Relaxed surfaces of WOsRu2 (Ama2)

Miller indices refer to the conventional cell with roughly a = 4.4 Å, b = 9.5 Å, c = 5.5 Å. A slab's termination, or an adsorbate's site, needn't be the most stable one. Unless it was free, the lattice is the bulk crystal's, which may come from another functional.

A (100) slab (4 Os, 8 Ru and 4 W atoms), relaxed in RPBE:
16
Lattice="5.5369 0 0 -2.7684 4.8034 0 0 0 21.3421" pbc="T T F"
Ru 2.773 1.61 7.411
Ru 1.395 4.008 7.41
W -0.012 1.6 7.516
Os -1.387 4.009 7.455
Ru 4.17 0.793 9.536
W 2.754 3.203 9.491
Os 1.371 0.799 9.552
Ru 0.01 3.183 9.557
Ru 2.778 1.62 11.785
Os -1.398 4.004 11.79
Ru 1.401 4.01 11.806
W -0.015 1.6 11.851
W 2.757 3.203 13.826
Os 1.381 0.794 13.887
Ru 4.164 0.795 13.932
Ru 0.005 3.194 13.931

A (100) slab with N added as an adsorbate (1 N, 12 Os, 24 Ru and 12 W atoms), relaxed in RPBE with the first 24 atoms held:
49
Lattice="-8.3053 4.8034 0 -8.3053 -4.8034 0 0 0 21.3421" pbc="T T F"
Ru -11.069 -3.194 6.161
Ru -5.532 -3.194 6.161
Os -15.23 -0.794 6.205
Ru -12.447 -0.795 6.16
Os -9.693 -0.794 6.205
Ru -6.91 -0.795 6.16
Os -4.156 -0.794 6.205
Ru -1.373 -0.795 6.16
Ru -8.3 1.61 6.161
W -8.317 -3.203 6.266
W -11.085 1.6 6.266
W -5.549 1.6 6.266
W -11.088 -1.6 8.241
W -5.552 -1.6 8.241
W -8.32 3.203 8.241
Ru -9.672 -4.01 8.286
Os -6.935 -4.004 8.302
Ru -8.295 -1.62 8.307
Ru -12.441 0.793 8.286
Os -9.703 0.799 8.302
Ru -6.904 0.793 8.286
Os -4.166 0.799 8.302
Ru -11.064 3.183 8.307
Ru -5.527 3.183 8.307
Ru -11.07 -3.188 10.532
Os -9.691 -0.797 10.53
Os -4.167 -0.801 10.532
Ru -1.38 -0.789 10.546
Ru -13.831 1.604 10.528
Ru -8.291 1.615 10.537
Os -6.932 3.999 10.538
W -8.321 -3.206 10.587
Ru -12.447 -0.799 10.553
Ru -6.907 -0.792 10.552
W -11.089 1.601 10.586
W -5.547 1.599 10.565
W -5.543 -1.685 12.561
W -11.012 -1.56 12.569
Os -15.247 0.782 12.639
Os -9.696 0.817 12.637
W -8.382 3.245 12.568
Ru -9.68 -3.989 12.684
Ru -13.841 -1.573 12.729
Ru -8.281 -1.614 12.673
Ru -12.437 0.783 12.677
Ru -6.951 0.78 12.729
Os -4.116 0.777 12.686
Ru -11.091 3.191 12.682
N -5.497 1.57 13.75

A (100) slab with N added as an adsorbate (1 N, 12 Os, 24 Ru and 12 W atoms), relaxed in RPBE with the first 24 atoms held:
49
Lattice="-8.3053 4.8034 0 -8.3053 -4.8034 0 0 0 21.3421" pbc="T T F"
Ru -11.069 -3.194 6.161
Ru -5.532 -3.194 6.161
Os -15.23 -0.794 6.205
Ru -12.447 -0.795 6.16
Os -9.693 -0.794 6.205
Ru -6.91 -0.795 6.16
Os -4.156 -0.794 6.205
Ru -1.373 -0.795 6.16
Ru -8.3 1.61 6.161
W -8.317 -3.203 6.266
W -11.085 1.6 6.266
W -5.549 1.6 6.266
W -11.088 -1.6 8.241
W -5.552 -1.6 8.241
W -8.32 3.203 8.241
Ru -9.672 -4.01 8.286
Os -6.935 -4.004 8.302
Ru -8.295 -1.62 8.307
Ru -12.441 0.793 8.286
Os -9.703 0.799 8.302
Ru -6.904 0.793 8.286
Os -4.166 0.799 8.302
Ru -11.064 3.183 8.307
Ru -5.527 3.183 8.307
Ru -11.063 -3.181 10.523
Ru -5.527 -3.193 10.542
Os -15.23 -0.796 10.536
Os -9.697 -0.801 10.529
Ru -6.902 -0.795 10.545
Os -4.163 -0.795 10.529
Ru -8.291 1.606 10.53
W -8.331 -3.215 10.583
Ru -12.446 -0.789 10.563
Ru -1.377 -0.784 10.55
W -11.087 1.6 10.59
W -5.567 1.595 10.584
W -11.066 -1.584 12.572
W -5.526 -1.592 12.573
Os -9.695 0.785 12.637
Os -4.173 0.803 12.623
W -8.385 3.154 12.623
Ru -9.747 -3.962 12.672
Os -6.918 -3.954 12.681
Ru -8.299 -1.626 12.667
Ru -2.773 -1.604 12.68
Ru -6.898 0.722 12.679
Ru -12.393 0.818 12.682
Ru -5.487 3.169 12.724
N -6.997 4.006 13.726

A (100) slab with O added as an adsorbate (1 O, 12 Os, 24 Ru and 12 W atoms), relaxed in RPBE with the first 24 atoms held:
49
Lattice="-8.3053 4.8034 0 -8.3053 -4.8034 0 0 0 21.3421" pbc="T T F"
Ru -11.069 -3.194 6.161
Ru -5.532 -3.194 6.161
Os -15.23 -0.794 6.205
Ru -12.447 -0.795 6.16
Os -9.693 -0.794 6.205
Ru -6.91 -0.795 6.16
Os -4.156 -0.794 6.205
Ru -1.373 -0.795 6.16
Ru -8.3 1.61 6.161
W -8.317 -3.203 6.266
W -11.085 1.6 6.266
W -5.549 1.6 6.266
W -11.088 -1.6 8.241
W -5.552 -1.6 8.241
W -8.32 3.203 8.241
Ru -9.672 -4.01 8.286
Os -6.935 -4.004 8.302
Ru -8.295 -1.62 8.307
Ru -12.441 0.793 8.286
Os -9.703 0.799 8.302
Ru -6.904 0.793 8.286
Os -4.166 0.799 8.302
Ru -11.064 3.183 8.307
Ru -5.527 3.183 8.307
Ru -11.065 -3.185 10.521
Ru -5.529 -3.193 10.526
Os -9.706 -0.797 10.526
Os -4.162 -0.797 10.541
Ru -1.368 -0.788 10.542
Ru -8.295 1.62 10.523
W -8.316 -3.195 10.596
Os -15.236 -0.788 10.554
Ru -12.445 -0.783 10.569
Ru -6.914 -0.787 10.555
W -11.1 1.606 10.593
W -5.556 1.598 10.583
W -11.09 -1.609 12.57
W -5.551 -1.508 12.624
Os -9.712 0.798 12.62
Os -4.161 0.796 12.636
W -8.309 3.2 12.572
Ru -9.666 -4.008 12.671
Os -6.99 -4.042 12.681
Ru -8.367 -1.58 12.667
Ru -12.378 0.754 12.734
Ru -6.913 0.798 12.686
Ru -5.527 3.141 12.672
Ru -11.011 3.215 12.667
O -5.579 -3.095 13.827

A (100) slab with O added as an adsorbate (1 O, 12 Os, 24 Ru and 12 W atoms), relaxed in RPBE with the first 24 atoms held:
49
Lattice="-8.3053 4.8034 0 -8.3053 -4.8034 0 0 0 21.3421" pbc="T T F"
Ru -11.069 -3.194 6.161
Ru -5.532 -3.194 6.161
Os -15.23 -0.794 6.205
Ru -12.447 -0.795 6.16
Os -9.693 -0.794 6.205
Ru -6.91 -0.795 6.16
Os -4.156 -0.794 6.205
Ru -1.373 -0.795 6.16
Ru -8.3 1.61 6.161
W -8.317 -3.203 6.266
W -11.085 1.6 6.266
W -5.549 1.6 6.266
W -11.088 -1.6 8.241
W -5.552 -1.6 8.241
W -8.32 3.203 8.241
Ru -9.672 -4.01 8.286
Os -6.935 -4.004 8.302
Ru -8.295 -1.62 8.307
Ru -12.441 0.793 8.286
Os -9.703 0.799 8.302
Ru -6.904 0.793 8.286
Os -4.166 0.799 8.302
Ru -11.064 3.183 8.307
Ru -5.527 3.183 8.307
Ru -5.526 -3.194 10.534
Ru -12.443 -0.794 10.544
Os -9.703 -0.8 10.529
Os -4.157 -0.796 10.536
Ru -8.297 1.622 10.523
Os -6.933 4.004 10.528
Ru -11.072 -3.193 10.551
W -8.32 -3.202 10.584
Ru -6.915 -0.788 10.554
Ru -1.377 -0.793 10.567
W -11.103 1.601 10.588
W -5.557 1.588 10.591
W -11.074 -1.602 12.572
W -5.615 -1.644 12.613
Os -15.228 0.796 12.636
Os -9.706 0.809 12.617
W -8.308 3.218 12.571
Ru -9.629 -3.986 12.679
Ru -8.303 -1.605 12.681
Ru -12.433 0.732 12.674
Ru -6.97 0.841 12.668
Os -4.156 0.863 12.678
Ru -11.014 3.162 12.724
Ru -5.523 3.18 12.664
O -4.283 -0.82 13.839

A (100) slab with O added as an adsorbate (1 O, 12 Os, 24 Ru and 12 W atoms), relaxed in RPBE with the first 24 atoms held:
49
Lattice="-8.3053 4.8034 0 -8.3053 -4.8034 0 0 0 21.3421" pbc="T T F"
Ru -11.069 -3.194 6.161
Ru -5.532 -3.194 6.161
Os -15.23 -0.794 6.205
Ru -12.447 -0.795 6.16
Os -9.693 -0.794 6.205
Ru -6.91 -0.795 6.16
Os -4.156 -0.794 6.205
Ru -1.373 -0.795 6.16
Ru -8.3 1.61 6.161
W -8.317 -3.203 6.266
W -11.085 1.6 6.266
W -5.549 1.6 6.266
W -11.088 -1.6 8.241
W -5.552 -1.6 8.241
W -8.32 3.203 8.241
Ru -9.672 -4.01 8.286
Os -6.935 -4.004 8.302
Ru -8.295 -1.62 8.307
Ru -12.441 0.793 8.286
Os -9.703 0.799 8.302
Ru -6.904 0.793 8.286
Os -4.166 0.799 8.302
Ru -11.064 3.183 8.307
Ru -5.527 3.183 8.307
Ru -11.058 -3.186 10.524
Ru -5.526 -3.195 10.533
Ru -12.44 -0.793 10.545
Ru -6.917 -0.791 10.549
Os -4.16 -0.798 10.538
Ru -8.285 1.61 10.55
Ru -9.674 4.006 10.542
Os -6.932 4 10.527
W -8.312 -3.202 10.591
Os -9.692 -0.802 10.552
W -11.098 1.601 10.582
W -5.555 1.589 10.591
W -5.469 -1.654 12.626
W -11.077 -1.591 12.574
Os -15.245 0.728 12.623
Os -9.751 0.827 12.633
Os -4.106 0.84 12.618
W -8.319 3.193 12.572
Ru -9.669 -3.994 12.67
Ru -8.358 -1.634 12.725
Ru -12.456 0.794 12.688
Ru -6.925 0.859 12.733
Ru -11.073 3.199 12.683
Ru -5.544 3.173 12.666
O -6.791 -0.874 13.852
